Relaxed surfaces of RuTi2Ag2 (I4/mmm)

Miller indices refer to the conventional cell with roughly a = 3.0 Å, c = 17.4 Å. A slab's termination, or an adsorbate's site, needn't be the most stable one. Unless it was free, the lattice is the bulk crystal's, which may come from another functional.

A (001) slab (2 Ag, 1 Ru and 2 Ti atoms), relaxed in RPBE:
5
Lattice="3.0233 0 0 0 3.0233 0 0 0 21.9835" pbc="T T F"
Ag 0 0 7.353
Ti 1.512 1.512 9.394
Ru 0 0 10.992
Ti 1.512 1.512 12.59
Ag 0 0 14.63

A (001) slab with H added as an adsorbate (8 Ag, 1 H, 4 Ru and 8 Ti atoms), relaxed in RPBE with the first 12 atoms held:
21
Lattice="6.0466 0 0 0 6.0466 0 0 0 21.9835" pbc="T T F"
Ag 0 0 6.103
Ag 3.023 0 6.103
Ag 0 3.023 6.103
Ag 3.023 3.023 6.103
Ti 1.512 1.512 8.144
Ti 4.535 1.512 8.144
Ti 1.512 4.535 8.144
Ti 4.535 4.535 8.144
Ru 0 0 9.742
Ru 3.023 0 9.742
Ru 0 3.023 9.742
Ru 3.023 3.023 9.742
Ti 4.537 1.507 11.27
Ti 1.511 4.539 11.27
Ti 1.515 1.522 11.436
Ti 4.533 4.528 11.375
Ag 3.056 3.059 13.371
Ag 6.018 3.059 13.369
Ag 3.056 6.021 13.367
Ag 6.016 6.019 13.365
H 1.499 1.474 13.516

A (001) slab with H added as an adsorbate (8 Ag, 1 H, 4 Ru and 8 Ti atoms), relaxed in RPBE with the first 12 atoms held:
21
Lattice="6.0466 0 0 0 6.0466 0 0 0 21.9835" pbc="T T F"
Ag 0 0 6.103
Ag 3.023 0 6.103
Ag 0 3.023 6.103
Ag 3.023 3.023 6.103
Ti 1.512 1.512 8.144
Ti 4.535 1.512 8.144
Ti 1.512 4.535 8.144
Ti 4.535 4.535 8.144
Ru 0 0 9.742
Ru 3.023 0 9.742
Ru 0 3.023 9.742
Ru 3.023 3.023 9.742
Ti 1.512 1.54 11.314
Ti 4.535 1.509 11.342
Ti 1.512 4.506 11.314
Ti 4.535 4.537 11.342
Ag 3.034 0 13.414
Ag 6.036 0 13.414
Ag 3.038 3.023 13.373
Ag 6.032 3.023 13.373
H 1.512 0 14.427

A (001) slab with H added as an adsorbate (8 Ag, 1 H, 4 Ru and 8 Ti atoms), relaxed in RPBE with the first 12 atoms held:
21
Lattice="6.0466 0 0 0 6.0466 0 0 0 21.9835" pbc="T T F"
Ag 0 0 6.103
Ag 3.023 0 6.103
Ag 0 3.023 6.103
Ag 3.023 3.023 6.103
Ti 1.512 1.512 8.144
Ti 4.535 1.512 8.144
Ti 1.512 4.535 8.144
Ti 4.535 4.535 8.144
Ru 0 0 9.742
Ru 3.023 0 9.742
Ru 0 3.023 9.742
Ru 3.023 3.023 9.742
Ti 1.526 1.526 11.329
Ti 4.52 1.526 11.329
Ti 1.526 4.52 11.329
Ti 4.52 4.52 11.329
Ag 0 0 13.421
Ag 3.023 0 13.411
Ag 0 3.023 13.411
Ag 3.023 3.023 13.384
H 0 0 15.12

A (001) slab with CO added as an adsorbate (8 Ag, 1 C, 1 O, 4 Ru and 8 Ti atoms), relaxed in RPBE with the first 12 atoms held:
22
Lattice="6.0466 0 0 0 6.0466 0 0 0 21.9835" pbc="T T F"
Ag 0 0 6.103
Ag 3.023 0 6.103
Ag 0 3.023 6.103
Ag 3.023 3.023 6.103
Ti 1.512 1.512 8.144
Ti 4.535 1.512 8.144
Ti 1.512 4.535 8.144
Ti 4.535 4.535 8.144
Ru 0 0 9.742
Ru 3.023 0 9.742
Ru 0 3.023 9.742
Ru 3.023 3.023 9.742
Ti 4.641 1.41 11.345
Ti 1.593 1.583 11.341
Ti 4.457 4.46 11.34
Ti 1.4 4.641 11.361
Ag 3.031 0 13.366
Ag 0 3.017 13.365
Ag 3.027 3.021 13.385
Ag 0.022 6.024 13.586
C 0.135 5.91 15.868
O 0.514 5.527 16.881

A (001) slab with CO added as an adsorbate (8 Ag, 1 C, 1 O, 4 Ru and 8 Ti atoms), relaxed in RPBE with the first 12 atoms held:
22
Lattice="6.0466 0 0 0 6.0466 0 0 0 21.9835" pbc="T T F"
Ag 0 0 6.103
Ag 3.023 0 6.103
Ag 0 3.023 6.103
Ag 3.023 3.023 6.103
Ti 1.512 1.512 8.144
Ti 4.535 1.512 8.144
Ti 1.512 4.535 8.144
Ti 4.535 4.535 8.144
Ru 0 0 9.742
Ru 3.023 0 9.742
Ru 0 3.023 9.742
Ru 3.023 3.023 9.742
Ti 1.495 1.512 11.345
Ti 4.516 1.512 11.346
Ti 1.531 4.535 11.345
Ti 4.552 4.535 11.346
Ag 0 0 13.389
Ag 3.024 0 13.39
Ag 0 3.023 13.389
Ag 3.024 3.023 13.39
C 0.29 4.535 17.892
O 5.362 4.535 18.484
